Relaxed point defects in C2OS2 (P21/c)

Each is one defect in a periodic cell, named by the atoms that it adds and removes. Nearby atoms may have rearranged, and its site needn't be the most stable one. Unless it was free, the lattice is the bulk crystal's, which may come from another functional.

One interstitial Na atom (C24NaO12S24, charge +1), loosely relaxed in r2SCAN+rVV10:
61
Lattice="-5.6468 0 7.9016 -5.8957 0 -8.0624 0 -10.6993 0" pbc="T T T"
C -5.802 -10.137 -7.758
S -5.335 -1.988 -7.197
S -5.168 -9.887 -6.177
C -4.761 -0.899 -5.91
O -4.14 -1.286 -4.94
S -7.402 -7.311 -4.765
S -3.527 -7.344 -4.593
C -6.827 -4.746 -4.461
C -6.786 -5.971 -3.871
C -2.907 -5.997 -3.713
S -6.204 -3.406 -3.572
O -5.622 -9.457 -3.187
O -9.298 -9.357 -3.199
S -6.162 -6.073 -2.267
S -9.99 -6.015 -2.294
C -4.998 -9.855 -2.222
C -8.722 -9.803 -2.208
C -5.703 -4.358 -2.153
C -9.513 -4.303 -2.207
S -2.27 -6.096 -2.115
C -1.802 -4.383 -2.019
S -8.359 -0.818 -2.022
S -4.62 -0.872 -1.948
O -8.917 -3.82 -1.263
O -5.121 -3.885 -1.194
O -1.2 -3.907 -1.072
S -8.229 -8.786 -0.869
S -4.383 -8.77 -0.95
C -7.768 -0.663 -0.416
C -3.94 -0.626 -0.383
C -7.685 -10.103 0.096
C -3.802 -10.042 0.055
S -7.203 -1.975 0.55
S -3.35 -1.911 0.612
O -10.255 -6.879 0.926
O -6.465 -6.805 0.912
O -2.621 -6.83 0.94
S -3.05 -9.807 1.592
S -7.131 -9.946 1.713
C -9.676 -6.4 1.883
C -2.025 -6.356 1.893
C -5.87 -6.316 1.852
C -6.694 -0.959 1.883
C -2.751 -0.848 1.898
S -9.225 -4.682 1.989
S -5.389 -4.61 1.951
S -1.56 -4.644 1.999
O -6.069 -1.375 2.858
O -2.212 -1.238 2.917
S -5.384 -7.247 3.289
C -8.595 -4.775 3.592
C -4.756 -4.706 3.554
Na -5.001 -10.258 3.678
C -4.729 -5.919 4.168
S -4.112 -3.367 4.426
S -7.979 -3.43 4.479
O -7.003 -9.538 4.777
C -6.591 -9.936 5.865
S -6.339 -0.96 6.189
S -6.106 -8.865 7.179
C -5.664 -0.72 7.757

One interstitial Na atom (C24NaO12S24, charge -1), loosely relaxed in r2SCAN+rVV10:
61
Lattice="-5.6468 0 7.9016 -5.8957 0 -8.0624 0 -10.6993 0" pbc="T T T"
C -5.86 -10.076 -7.784
S -5.268 -9.917 -6.174
C -4.784 -0.919 -6
S -7.437 -7.235 -4.951
O -4.219 -1.352 -5.01
S -3.692 -7.243 -4.659
C -6.862 -4.721 -4.375
C -6.84 -6.003 -3.922
C -2.972 -5.983 -3.744
S -6.2 -3.506 -3.351
O -9.014 -9.701 -3.309
O -5.581 -9.363 -3.019
S -6.215 -6.287 -2.355
C -8.578 -10.041 -2.232
S -2.229 -6.223 -2.214
C -4.963 -9.803 -2.068
C -5.702 -4.623 -2.081
C -1.776 -4.515 -1.988
S -4.383 -0.772 -1.962
C -9.529 -4.658 -1.935
S -8.15 -1.021 -1.832
O -5.063 -4.288 -1.088
O -1.171 -4.112 -1.01
S -8.307 -8.902 -0.887
O -8.95 -4.348 -0.895
S -0.608 -8.778 -0.653
S -4.537 -8.821 -0.637
C -3.755 -0.634 -0.366
C -7.641 -0.683 -0.22
C -7.704 -10.094 0.204
C -3.823 -10.12 0.245
O -6.771 -6.571 0.454
Na -4.511 -5.896 0.548
S -3.102 -1.961 0.502
S -10.859 -1.915 0.495
O -2.384 -6.529 0.724
O -10.452 -6.627 0.923
S -7.003 -1.886 0.853
C -7.032 -6.26 1.546
S -7.159 -9.748 1.802
C -1.874 -6.148 1.776
S -3.246 -10.017 1.868
C -9.844 -6.205 1.892
C -2.676 -1.008 1.94
S -9.39 -4.498 2.104
S -1.502 -4.457 2.078
S -5.212 -3.948 2.208
C -6.677 -0.717 2.18
O -2.072 -1.475 2.891
S -5.077 -7.342 3.087
O -6.182 -1.014 3.242
C -8.668 -4.724 3.65
C -4.711 -4.64 3.691
C -4.656 -5.971 4.038
S -7.939 -3.468 4.575
S -4.114 -3.512 4.888
O -7.445 -9.4 4.967
S -4.062 -6.305 5.663
C -6.774 -9.812 5.892
S -6.195 -0.796 6.018
C -5.598 -0.616 7.623

One interstitial Na atom (C24NaO12S24, atomic moments summing to 0.5 μB), loosely relaxed in r2SCAN+rVV10:
61
Lattice="-5.6468 0 7.9016 -5.8957 0 -8.0624 0 -10.6993 0" pbc="T T T"
C -5.862 -10.097 -7.816
S -5.211 -9.925 -6.228
C -4.806 -0.945 -6.027
O -4.218 -1.384 -5.055
S -7.444 -7.295 -4.779
S -3.515 -7.315 -4.756
C -6.91 -4.726 -4.37
C -6.869 -5.976 -3.836
C -2.909 -6.014 -3.802
S -6.315 -3.411 -3.424
O -5.543 -9.41 -3.119
O -9.413 -9.341 -3.031
C -4.96 -9.856 -2.151
S -9.953 -6.151 -2.173
S -2.186 -6.212 -2.248
S -6.303 -6.129 -2.218
C -8.809 -9.782 -2.072
C -5.784 -4.433 -2.1
C -1.823 -4.47 -2.02
C -9.518 -4.44 -1.977
S -4.555 -0.872 -1.938
S -8.4 -0.804 -1.884
O -5.137 -4.018 -1.131
O -8.909 -4.015 -1.008
O -1.248 -4.047 -1.032
S -4.441 -8.848 -0.778
S -8.23 -8.767 -0.724
S -0.567 -8.792 -0.703
C -3.906 -0.688 -0.349
C -7.721 -0.636 -0.306
Na -4.258 -5.871 -0.131
C -7.621 -10.081 0.211
C -3.822 -10.137 0.18
S -11.007 -1.96 0.523
S -3.306 -2.004 0.59
S -7.126 -1.949 0.642
O -10.36 -6.705 0.863
O -6.2 -6.687 0.898
O -2.532 -6.75 0.898
S -3.161 -9.978 1.765
S -6.948 -9.911 1.789
C -9.744 -6.281 1.822
C -2.001 -6.286 1.919
C -2.733 -0.997 1.944
C -5.852 -6.235 2.016
S -9.329 -4.563 2.03
C -6.545 -0.932 1.983
S -1.583 -4.58 2.078
S -5.43 -4.5 2.219
O -5.94 -1.369 2.944
O -2.133 -1.439 2.906
S -5.244 -7.274 3.33
C -8.661 -4.751 3.605
C -4.746 -4.704 3.786
C -4.668 -5.966 4.29
S -8.033 -3.451 4.548
S -4.162 -3.402 4.752
O -7.412 -9.37 4.903
C -6.797 -9.805 5.86
S -6.372 -0.82 6.051
C -5.708 -0.654 7.633

One interstitial Na atom (C24NaO12S24, charge -3), loosely relaxed in r2SCAN+rVV10:
61
Lattice="-5.6468 0 7.9016 -5.8957 0 -8.0624 0 -10.6993 0" pbc="T T T"
O -5.696 -7.306 -7.501
C -6.017 -6.525 -6.576
S -5.198 -9.712 -6.366
C -4.7 -0.658 -5.91
O -8.027 -1.13 -5.008
O -4.134 -0.881 -4.859
S -7.581 -7.266 -4.41
C -6.904 -4.64 -4.353
S -3.421 -7.409 -4.085
C -6.849 -5.859 -3.743
C -2.838 -5.893 -3.534
S -6.111 -3.336 -3.52
O -5.571 -9.562 -3.087
S -9.959 -6.069 -2.265
C -8.769 -9.904 -2.23
S -6.06 -5.949 -2.204
C -9.439 -4.375 -2.25
C -4.888 -9.903 -2.147
C -5.57 -4.26 -2.117
S -8.271 -0.889 -2.053
S -2.133 -5.973 -1.924
S -4.395 -0.886 -1.886
C -1.558 -4.327 -1.783
O -8.804 -3.885 -1.323
O -4.912 -3.797 -1.186
S -8.155 -8.839 -0.927
S -4.272 -8.776 -0.902
O -0.845 -3.919 -0.864
C -7.59 -0.688 -0.486
C -11.397 -0.773 -0.344
C -3.751 -0.617 -0.31
C -11.435 -10.148 -0.036
C -7.519 -10.13 0.032
C -3.689 -10.031 0.133
S -7.043 -2.009 0.466
S -3.15 -1.872 0.712
S -10.765 -1.915 0.794
O -2.601 -6.977 1.011
O -6.824 -6.874 1.183
Na -9.26 -6.581 1.253
S -6.894 -9.97 1.633
S -3.042 -9.764 1.71
C -1.712 -6.544 1.735
C -6.466 -0.997 1.797
S -5.499 -4.755 2.035
C -2.676 -0.767 2.027
C -6.103 -6.407 2.069
S -1.754 -4.398 2.185
S -8.94 -4.128 2.208
O -5.839 -1.447 2.739
S -5.549 -7.341 3.458
C -4.784 -4.817 3.595
C -8.467 -4.648 3.773
C -4.787 -6.012 4.239
S -4.057 -3.475 4.384
O -6.945 -10.094 4.523
S -7.756 -3.375 4.744
O -3.541 -9.509 4.899
C -6.472 -10.324 5.619
S -6.033 -1.256 6.154
S -6.2 -9.058 6.838

One interstitial Li atom (C24LiO12S24, charge +1), loosely relaxed in r2SCAN+rVV10:
61
Lattice="-5.6468 0 7.9016 -5.8957 0 -8.0624 0 -10.6993 0" pbc="T T T"
C -5.889 -10.155 -7.729
S -5.349 -1.999 -7.184
S -5.249 -9.889 -6.151
C -4.798 -0.894 -5.897
O -4.17 -1.27 -4.927
S -7.449 -7.365 -4.695
S -3.566 -7.279 -4.592
C -6.801 -4.809 -4.45
C -6.801 -6.021 -3.832
C -2.937 -5.929 -3.725
S -6.177 -3.459 -3.576
O -5.584 -9.441 -3.148
C -8.881 -10.018 -2.252
C -4.978 -9.847 -2.176
S -6.208 -6.11 -2.216
C -9.528 -4.358 -2.194
S -2.305 -6.025 -2.122
C -5.735 -4.396 -2.127
C -1.769 -4.33 -2.063
S -8.416 -0.981 -1.952
S -4.56 -0.859 -1.93
O -8.937 -3.908 -1.231
O -5.174 -3.908 -1.164
O -1.151 -3.863 -1.122
S -8.383 -8.865 -1.027
S -4.408 -8.785 -0.863
C -7.768 -0.669 -0.39
C -3.914 -0.639 -0.346
C -7.734 -10.068 0.018
C -3.828 -10.067 0.132
S -7.088 -1.867 0.647
S -3.308 -1.928 0.632
O -10.211 -6.838 0.89
O -6.468 -6.702 0.852
O -2.642 -6.897 0.992
S -7.087 -9.752 1.578
S -3.148 -9.847 1.706
C -5.867 -6.249 1.806
C -9.648 -6.351 1.851
C -2.04 -6.421 1.938
S -9.17 -4.637 1.937
S -5.312 -4.566 1.924
C -6.552 -0.708 1.853
S -1.526 -4.721 2.005
C -2.758 -0.88 1.954
O -5.837 -1.006 2.816
O -2.18 -1.281 2.943
S -5.452 -7.215 3.244
C -4.72 -4.701 3.538
C -8.573 -4.721 3.553
Li -5.06 -10.187 3.727
C -4.763 -5.918 4.143
S -7.915 -3.382 4.417
S -4.052 -3.39 4.432
O -6.779 -9.566 4.698
O -3.644 -9.686 4.819
C -6.481 -9.966 5.825
S -4.173 -6.051 5.758
S -6.293 -0.984 6.175
S -6.152 -8.888 7.179
C -5.712 -0.738 7.779

One interstitial Li atom (C24LiO12S24, charge -1), loosely relaxed in r2SCAN+rVV10:
61
Lattice="-5.6468 0 7.9016 -5.8957 0 -8.0624 0 -10.6993 0" pbc="T T T"
C -5.956 -10.063 -7.77
S -5.471 -1.934 -7.355
S -5.364 -9.918 -6.158
C -4.955 -0.936 -5.978
O -4.389 -1.396 -5.001
S -7.761 -7.367 -4.932
S -3.54 -7.415 -4.725
C -7.098 -4.818 -4.386
C -7.032 -6.126 -4.006
C -2.894 -6.069 -3.869
S -6.305 -3.65 -3.371
O -5.595 -9.703 -3.255
O -9.419 -9.539 -2.942
S -6.257 -6.445 -2.489
S -2.136 -6.188 -2.326
C -5.02 -10.054 -2.245
C -5.692 -4.808 -2.214
C -1.818 -4.426 -2.176
C -8.806 -9.934 -1.977
S -9.848 -5.913 -1.96
S -4.514 -1.028 -1.919
C -9.407 -4.203 -1.846
S -8.324 -0.929 -1.76
O -4.915 -4.529 -1.285
O -1.234 -3.936 -1.232
S -4.647 -8.938 -0.916
O -8.762 -3.747 -0.91
S -8.315 -8.873 -0.619
S -0.662 -8.748 -0.645
Li -4.008 -6.08 -0.466
C -3.934 -0.711 -0.327
C -7.713 -0.72 -0.161
C -3.977 -10.13 0.131
C -7.686 -10.156 0.344
O -2.52 -6.45 0.598
S -3.27 -1.925 0.695
S -7.057 -1.992 0.805
O -5.029 -6.83 0.923
O -10.565 -6.926 0.969
S -3.381 -9.824 1.718
C -2.813 -6.173 1.796
S -7.012 -9.926 1.912
C -9.911 -6.447 1.873
C -4.525 -6.294 1.965
S -9.52 -4.715 1.983
C -2.84 -0.798 2.015
C -6.519 -0.92 2.122
S -2.009 -4.391 2.232
S -5.237 -4.481 2.311
O -2.246 -1.132 3.019
O -5.897 -1.309 3.091
C -8.706 -4.834 3.494
S -5.057 -7.17 3.562
C -4.745 -4.567 3.961
S -8.097 -3.477 4.364
C -4.647 -5.806 4.529
O -7.441 -9.31 4.931
S -4.1 -3.242 4.857
C -6.84 -9.752 5.897
S -6.415 -0.768 6.063
C -5.776 -0.612 7.655

One interstitial Li atom (C24LiO12S24, atomic moments summing to 0.5 μB), loosely relaxed in r2SCAN+rVV10:
61
Lattice="-5.6468 0 7.9016 -5.8957 0 -8.0624 0 -10.6993 0" pbc="T T T"
C -5.827 -10.148 -7.707
S -5.306 -1.995 -7.169
S -5.191 -9.912 -6.125
C -4.739 -0.912 -5.878
O -4.096 -1.3 -4.916
S -7.476 -7.354 -4.716
S -3.564 -7.274 -4.59
C -6.792 -4.805 -4.428
C -6.81 -6.029 -3.835
C -2.923 -5.94 -3.705
S -6.164 -3.475 -3.528
O -5.583 -9.423 -3.12
C -8.972 -10.026 -2.308
C -4.972 -9.836 -2.154
S -6.226 -6.155 -2.219
C -9.548 -4.42 -2.188
S -2.285 -6.064 -2.109
C -5.725 -4.45 -2.105
C -1.745 -4.371 -2.022
S -8.479 -0.994 -2.012
S -4.573 -0.852 -1.914
O -8.964 -3.994 -1.209
S -8.432 -8.859 -1.097
O -5.151 -3.987 -1.135
O -1.121 -3.925 -1.077
S -4.382 -8.779 -0.847
S -0.492 -8.873 -0.66
C -7.861 -0.665 -0.438
C -3.891 -0.634 -0.347
C -7.811 -10.064 -0.038
C -3.783 -10.066 0.133
S -7.149 -1.85 0.596
S -3.281 -1.92 0.625
O -6.438 -6.625 0.783
O -10.227 -6.788 0.911
O -2.668 -6.823 0.985
S -7.121 -9.738 1.505
S -3.11 -9.852 1.711
C -5.85 -6.2 1.759
C -6.578 -0.692 1.788
C -2.055 -6.374 1.939
C -9.651 -6.318 1.873
S -5.304 -4.515 1.925
S -1.518 -4.678 2.031
S -9.152 -4.612 1.981
C -2.734 -0.884 1.958
O -5.857 -0.993 2.749
O -2.159 -1.302 2.946
S -5.47 -7.214 3.173
C -4.73 -4.705 3.541
C -8.55 -4.72 3.594
Li -5.153 -10.216 3.778
C -4.786 -5.938 4.112
S -7.885 -3.392 4.474
S -4.062 -3.412 4.462
O -3.642 -9.675 4.693
O -6.725 -9.509 4.725
S -4.197 -6.113 5.724
C -6.502 -9.934 5.885
S -6.307 -0.954 6.213
C -5.662 -0.728 7.797
